Relaxed structures: F-43m InAs(110) on I-42d CuInS2(101)

4 cells of InAs(110) on 3 of CuInS2(101), with [1-11] along [1-3-1]; the film is strained by +1.8% and −4.2% in the plane and +0.4% along its normal. The learned potential PET-MAD placed the film on the substrate, for up to three pairs of terminations. DFT then relaxed up to 6 Å on each side of the interface, with the rest of the substrate held and the rest of the film rigid, and the same atoms of each slab alone.

The interface (44 As, 30 Cu, 74 In and 60 S atoms), relaxed in r2SCAN+rVV10:
208
Lattice="8.2456 6.1944 0 -8.2456 6.1944 0 0 0 60.48" pbc="T T F"
S 1.465 2.058 6.594
S -1.284 8.253 6.594
S 4.213 8.253 6.594
Cu -0.006 0.662 7.231
Cu -2.754 6.857 7.231
Cu 2.743 6.857 7.231
Cu 0.31 3.42 7.882
Cu -2.439 9.614 7.882
Cu 3.059 9.614 7.882
S -4.255 5.568 8.061
S 1.242 5.568 8.061
S 6.739 5.568 8.061
In -5.601 7.635 8.642
In -0.104 7.635 8.642
In 5.393 7.635 8.642
S -1.273 3.237 9.426
S 4.224 3.237 9.426
S 1.476 9.432 9.426
In -2.747 5.154 10.01
In 2.75 5.154 10.01
In 0.001 11.348 10.01
S -6.851 7.053 10.749
S -1.354 7.053 10.749
S 4.143 7.053 10.749
Cu 0.013 2.629 11.232
Cu -2.736 8.823 11.232
Cu 2.762 8.823 11.232
S -4.282 4.486 11.844
S 1.215 4.486 11.844
S -1.534 10.68 11.844
Cu -5.497 6.339 12.46
Cu 0 6.339 12.46
Cu 5.497 6.339 12.46
S -1.374 1.927 12.932
S -4.123 8.122 12.932
S 1.374 8.122 12.932
In -2.748 3.852 13.691
In 2.748 3.852 13.691
In 0 10.046 13.691
S -6.712 5.705 14.307
S -1.215 5.705 14.307
S 4.282 5.705 14.307
In 0 1.364 14.923
In -2.748 7.559 14.923
In 2.748 7.559 14.923
S -4.123 3.289 15.681
S 1.374 3.289 15.681
S -1.374 9.483 15.681
Cu -5.497 5.071 16.154
Cu 0 5.071 16.154
Cu 5.497 5.071 16.154
S -4.282 6.925 16.77
S 1.215 6.925 16.77
S 6.712 6.925 16.77
Cu -2.748 2.584 17.386
Cu 2.748 2.584 17.386
Cu 0 8.778 17.386
S -1.374 4.367 17.859
S 4.123 4.367 17.859
S 1.374 10.561 17.859
In 0 0.097 18.617
In -2.748 6.291 18.617
In 2.749 6.291 18.617
S 1.534 1.95 19.233
S -1.215 8.144 19.233
S 4.282 8.144 19.233
In 0 3.803 19.849
In -2.748 9.998 19.849
In 2.748 9.998 19.849
S -4.123 5.728 20.608
S 1.374 5.728 20.608
S 6.871 5.728 20.608
Cu -5.497 7.51 21.081
Cu 0 7.51 21.081
Cu 5.497 7.51 21.081
S -1.534 3.17 21.696
S 3.963 3.17 21.696
S 1.215 9.364 21.696
Cu -2.748 5.023 22.312
Cu 2.748 5.023 22.312
Cu 0 11.217 22.312
S -6.871 6.806 22.785
S -1.374 6.806 22.785
S 4.123 6.806 22.785
In 0 2.536 23.544
In -2.748 8.73 23.544
In 2.748 8.73 23.544
S -3.963 4.389 24.16
S 1.534 4.389 24.16
S -1.215 10.584 24.16
In -5.497 6.243 24.775
In 0 6.243 24.775
In 5.497 6.243 24.775
S -1.385 1.97 25.549
S -4.107 8.169 25.53
S 1.354 8.188 25.517
Cu 2.703 3.697 26.013
Cu -2.72 3.786 25.997
Cu -0.114 9.886 26.091
S -7.119 5.59 26.549
S 3.969 5.543 26.583
S -1.549 5.661 26.618
Cu 2.837 7.475 27.091
Cu -0.058 1.225 27.294
Cu -2.706 7.552 27.258
S 1.299 3.039 27.696
S 4.143 9.275 27.692
S -1.298 9.228 27.962
In -5.525 5.035 28.341
In 0.083 5.094 28.385
In 5.392 4.919 28.503
S 1.701 6.848 28.946
S -4.115 6.913 28.927
S 6.909 6.791 29.135
In 2.481 2.386 29.796
In -2.834 2.598 29.752
In 0.279 8.666 29.896
S -1.101 4.281 30.398
S 1.525 10.784 30.448
S 3.954 4.336 30.458
In 7.134 6.385 31.845
In 2.813 6.12 31.898
As -3.325 7.607 31.88
As 1.046 1.65 31.961
As 4.861 7.741 32.066
As 0.58 7.46 32.206
In -1.502 5.896 32.343
In -5.359 6.039 32.37
As -1.267 10.829 33.948
In -3.288 9.083 34.035
As 2.971 4.628 34.134
In 0.955 3.017 34.212
In 0.699 9.135 34.217
In -3.337 2.885 34.331
As -5.417 4.425 34.371
As -1.243 4.391 34.405
As 0.819 1.441 36.332
In 2.851 6.016 36.349
In 7.032 5.974 36.269
As -3.3 7.707 36.322
In -5.345 6.083 36.41
In -1.282 6.068 36.414
As 4.948 7.543 36.425
As 0.795 7.632 36.374
In -3.303 2.932 38.52
In 0.82 2.932 38.52
As -5.364 4.53 38.52
As -1.241 4.53 38.52
As 2.882 4.53 38.52
In -3.303 9.127 38.52
In 0.82 9.127 38.52
As -1.241 10.724 38.52
As 0.82 1.433 40.681
In -5.364 6.029 40.681
In -1.241 6.029 40.681
In 2.882 6.029 40.681
In 7.004 6.029 40.681
As -3.303 7.627 40.681
As 0.82 7.627 40.681
As 4.943 7.627 40.681
In -3.303 2.932 42.843
In 0.82 2.932 42.843
As -5.364 4.53 42.843
As -1.241 4.53 42.843
As 2.882 4.53 42.843
In -3.303 9.127 42.843
In 0.82 9.127 42.843
As -1.241 10.724 42.843
As 0.82 1.433 45.004
In -5.364 6.029 45.004
In -1.241 6.029 45.004
In 2.882 6.029 45.004
In 7.004 6.029 45.004
As -3.303 7.627 45.004
As 0.82 7.627 45.004
As 4.943 7.627 45.004
In -3.303 2.932 47.166
In 0.82 2.932 47.166
As -5.364 4.53 47.166
As -1.241 4.53 47.166
As 2.882 4.53 47.166
In -3.303 9.127 47.166
In 0.82 9.127 47.166
As -1.241 10.724 47.166
In -5.361 6.052 49.288
In -1.238 6.052 49.288
In 2.885 6.052 49.288
In 7.008 6.052 49.288
As 0.824 1.465 49.352
As -3.299 7.66 49.352
As 0.824 7.66 49.352
As 4.947 7.66 49.352
As -5.354 4.521 51.442
As -1.231 4.521 51.442
As 2.891 4.521 51.442
As -1.232 10.716 51.442
In -3.292 2.92 51.581
In 0.831 2.92 51.581
In -3.292 9.114 51.581
In 0.831 9.114 51.581
In -5.361 6.472 53.143
In -1.238 6.472 53.143
In 2.885 6.472 53.143
In 7.007 6.472 53.143
As 0.825 1.631 53.903
As -3.297 7.825 53.903
As 0.825 7.825 53.903
As 4.948 7.825 53.903

The strained slab of F-43m InAs(110) alone (44 As and 44 In atoms), relaxed in r2SCAN+rVV10:
88
Lattice="8.2456 6.1944 0 -8.2456 6.1944 0 0 0 35.84" pbc="T T F"
As 0.824 1.635 6.86
As -3.299 7.831 6.861
As 0.825 7.831 6.86
As 4.947 7.829 6.859
In -5.362 6.477 7.619
In -1.238 6.477 7.619
In 2.883 6.477 7.62
In 7.006 6.476 7.62
In -3.293 2.924 9.182
In 0.83 2.925 9.182
In -3.293 9.119 9.183
In 0.831 9.119 9.182
As -5.354 4.525 9.319
As -1.231 4.526 9.319
As 2.891 4.525 9.32
As -1.232 10.719 9.32
As 0.824 1.471 11.412
As -3.3 7.663 11.412
As 0.824 7.665 11.412
As 4.947 7.664 11.412
In -5.362 6.056 11.475
In -1.238 6.056 11.475
In 2.884 6.057 11.475
In 7.008 6.056 11.476
In -3.303 2.937 13.597
In 0.82 2.937 13.597
As -5.364 4.535 13.597
As -1.242 4.535 13.597
As 2.881 4.535 13.597
In -3.303 9.131 13.597
In 0.82 9.131 13.597
As -1.242 10.729 13.597
As 0.82 1.438 15.759
In -5.364 6.034 15.759
In -1.242 6.034 15.759
In 2.881 6.034 15.759
In 7.004 6.034 15.759
As -3.303 7.632 15.759
As 0.82 7.632 15.759
As 4.943 7.632 15.759
In -3.303 2.937 17.92
In 0.82 2.937 17.92
As -5.364 4.535 17.92
As -1.242 4.535 17.92
As 2.881 4.535 17.92
In -3.303 9.131 17.92
In 0.82 9.131 17.92
As -1.242 10.729 17.92
As 0.82 1.438 20.082
In -5.364 6.034 20.082
In -1.242 6.034 20.082
In 2.881 6.034 20.082
In 7.004 6.034 20.082
As -3.303 7.632 20.082
As 0.82 7.632 20.082
As 4.943 7.632 20.082
In -3.303 2.937 22.243
In 0.82 2.937 22.243
As -5.364 4.535 22.243
As -1.242 4.535 22.243
As 2.881 4.535 22.243
In -3.303 9.131 22.243
In 0.82 9.131 22.243
As -1.242 10.729 22.243
As 0.824 1.47 24.429
In -5.361 6.056 24.366
In -1.238 6.056 24.366
In 2.884 6.056 24.366
In 7.007 6.056 24.366
As -3.299 7.665 24.429
As 0.824 7.665 24.429
As 4.947 7.665 24.429
As -5.355 4.526 26.52
As -1.232 4.526 26.52
As 2.891 4.526 26.52
As -1.232 10.721 26.52
In -3.293 2.925 26.659
In 0.83 2.925 26.659
In -3.293 9.119 26.659
In 0.83 9.119 26.659
In -5.361 6.477 28.22
In -1.238 6.477 28.22
In 2.884 6.477 28.22
In 7.007 6.477 28.22
As 0.825 1.636 28.981
As -3.298 7.83 28.981
As 0.825 7.83 28.981
As 4.948 7.83 28.981

The interface (44 As, 30 Cu, 74 In and 60 S atoms), relaxed in r2SCAN+rVV10:
208
Lattice="8.2456 6.1944 0 -8.2456 6.1944 0 0 0 60.48" pbc="T T F"
S -4.144 5.666 6.557
S 1.353 5.666 6.557
S 6.85 5.666 6.557
S -1.138 3.288 7.758
S 4.359 3.288 7.758
In -5.107 7.411 7.842
In 0.39 7.411 7.842
In 5.887 7.411 7.842
S 1.611 9.483 7.758
In -2.731 5.019 8.422
In 2.766 5.019 8.422
In 0.017 11.214 8.422
S -6.98 7.021 9.339
S -1.483 7.021 9.339
S 4.014 7.021 9.339
Cu -0.102 2.672 9.697
Cu -2.851 8.867 9.697
Cu 2.646 8.867 9.697
S -4.26 4.461 10.341
S 1.237 4.461 10.341
S -1.512 10.655 10.341
Cu -5.479 6.309 10.943
Cu 0.018 6.309 10.943
Cu 5.515 6.309 10.943
S -1.388 1.922 11.453
S -4.137 8.117 11.453
S 1.36 8.117 11.453
In -2.748 3.852 12.201
In 2.748 3.852 12.201
In 0 10.046 12.201
S -6.712 5.705 12.817
S -1.215 5.705 12.817
S 4.282 5.705 12.817
In 0 1.364 13.433
In -2.748 7.559 13.433
In 2.748 7.559 13.433
S -4.123 3.289 14.191
S 1.374 3.289 14.191
S -1.374 9.483 14.191
Cu -5.497 5.071 14.664
Cu 0 5.071 14.664
Cu 5.497 5.071 14.664
S -4.282 6.925 15.28
S 1.215 6.925 15.28
S 6.712 6.925 15.28
Cu -2.748 2.584 15.896
Cu 2.748 2.584 15.896
Cu 0 8.778 15.896
S -1.374 4.367 16.369
S 4.123 4.367 16.369
S 1.374 10.561 16.369
In 0 0.097 17.127
In -2.748 6.291 17.127
In 2.749 6.291 17.127
S 1.534 1.95 17.743
S -1.215 8.144 17.743
S 4.282 8.144 17.743
In 0 3.803 18.359
In -2.748 9.998 18.359
In 2.748 9.998 18.359
S -4.123 5.728 19.118
S 1.374 5.728 19.118
S 6.871 5.728 19.118
Cu -5.497 7.51 19.59
Cu 0 7.51 19.59
Cu 5.497 7.51 19.59
S -1.534 3.17 20.206
S 3.963 3.17 20.206
S 1.215 9.364 20.206
Cu -2.748 5.023 20.822
Cu 2.748 5.023 20.822
Cu 0 11.217 20.822
S -6.871 6.806 21.295
S -1.374 6.806 21.295
S 4.123 6.806 21.295
In 0 2.536 22.054
In -2.748 8.73 22.054
In 2.748 8.73 22.054
S -3.963 4.389 22.669
S 1.534 4.389 22.669
S -1.215 10.584 22.669
In -5.497 6.243 23.285
In 0 6.243 23.285
In 5.497 6.243 23.285
S -1.374 1.972 24.044
S -4.123 8.167 24.044
S 1.374 8.167 24.044
Cu -2.748 3.755 24.517
Cu 2.748 3.755 24.517
Cu 0 9.95 24.517
S -7.031 5.609 25.133
S -1.534 5.609 25.133
S 3.963 5.609 25.133
Cu -0.039 1.242 25.775
Cu -2.791 7.435 25.794
Cu 2.768 7.484 25.759
S 1.418 2.97 26.2
S -1.404 9.23 26.191
S 4.179 9.23 26.265
In 0.057 4.917 26.884
In -5.439 4.968 26.915
In 5.477 4.947 26.98
S 1.515 6.805 27.575
S 6.922 6.883 27.604
S -3.912 6.769 27.709
In -0.01 8.67 28.171
In 2.711 2.393 28.261
In -2.79 2.545 28.382
S 1.231 10.744 28.769
S -1.183 4.388 28.949
S 4.04 4.395 28.93
Cu 0.301 0.404 29.098
Cu -2.481 6.21 29.402
Cu 2.533 6.05 29.489
S 3.704 8.133 30.024
S -1.404 8.099 30.113
Cu 0.712 4.08 30.213
S 1.37 1.918 30.309
Cu -2.553 9.962 30.293
Cu 2.511 9.931 30.423
As 1.682 5.545 31.808
As -2.427 5.288 31.869
As 5.96 5.361 31.948
As -6.371 5.074 32.207
In -0.1 0.528 32.262
In 3.92 6.91 32.261
In -0.455 6.958 32.27
In -4.428 6.694 32.606
In 1.699 4.026 34.029
As -0.304 2.347 34.148
In -2.42 3.925 34.126
In -2.317 10.218 34.206
As -0.362 8.52 34.348
As 3.831 8.459 34.346
As -4.445 8.673 34.257
In 1.754 10.009 34.439
As 1.72 5.384 36.338
In -0.316 0.889 36.372
As -2.411 5.384 36.357
As 5.899 5.44 36.418
In -4.425 7.065 36.392
As -6.501 5.477 36.454
In -0.349 6.971 36.453
In 3.797 6.956 36.47
As -0.324 2.34 38.563
In -2.385 3.938 38.563
In 1.738 3.937 38.563
As -4.447 8.534 38.563
As -0.324 8.534 38.563
As 3.799 8.534 38.563
In -2.385 10.132 38.563
In 1.738 10.132 38.563
In -0.324 0.84 40.725
As -6.508 5.437 40.725
As -2.385 5.437 40.725
As 1.737 5.437 40.725
As 5.86 5.437 40.725
In -4.447 7.035 40.725
In -0.324 7.035 40.725
In 3.799 7.035 40.725
As -0.324 2.34 42.886
In -2.385 3.938 42.886
In 1.738 3.937 42.886
As -4.447 8.534 42.886
As -0.324 8.534 42.886
As 3.799 8.534 42.886
In -2.385 10.132 42.886
In 1.738 10.132 42.886
In -0.324 0.84 45.048
As -6.508 5.437 45.048
As -2.385 5.437 45.048
As 1.737 5.437 45.048
As 5.86 5.437 45.048
In -4.447 7.035 45.048
In -0.324 7.035 45.048
In 3.799 7.035 45.048
As -0.324 2.34 47.209
In -2.385 3.938 47.209
In 1.738 3.937 47.209
As -4.447 8.534 47.209
As -0.324 8.534 47.209
As 3.799 8.534 47.209
In -2.385 10.132 47.209
In 1.738 10.132 47.209
In -0.321 0.818 49.332
In -4.444 7.012 49.332
In -0.321 7.012 49.332
In 3.802 7.012 49.332
As -6.504 5.404 49.395
As -2.381 5.404 49.395
As 1.741 5.404 49.395
As 5.864 5.404 49.395
As -0.314 2.348 51.486
As -4.437 8.543 51.486
As -0.314 8.543 51.486
As 3.809 8.543 51.486
In -2.375 3.949 51.625
In 1.748 3.949 51.625
In -2.375 10.144 51.625
In 1.748 10.144 51.625
In -0.321 0.398 53.186
In -4.444 6.592 53.186
In -0.321 6.592 53.186
In 3.802 6.592 53.186
As -6.503 5.239 53.947
As -2.38 5.239 53.947
As 1.743 5.239 53.947
As 5.865 5.239 53.947
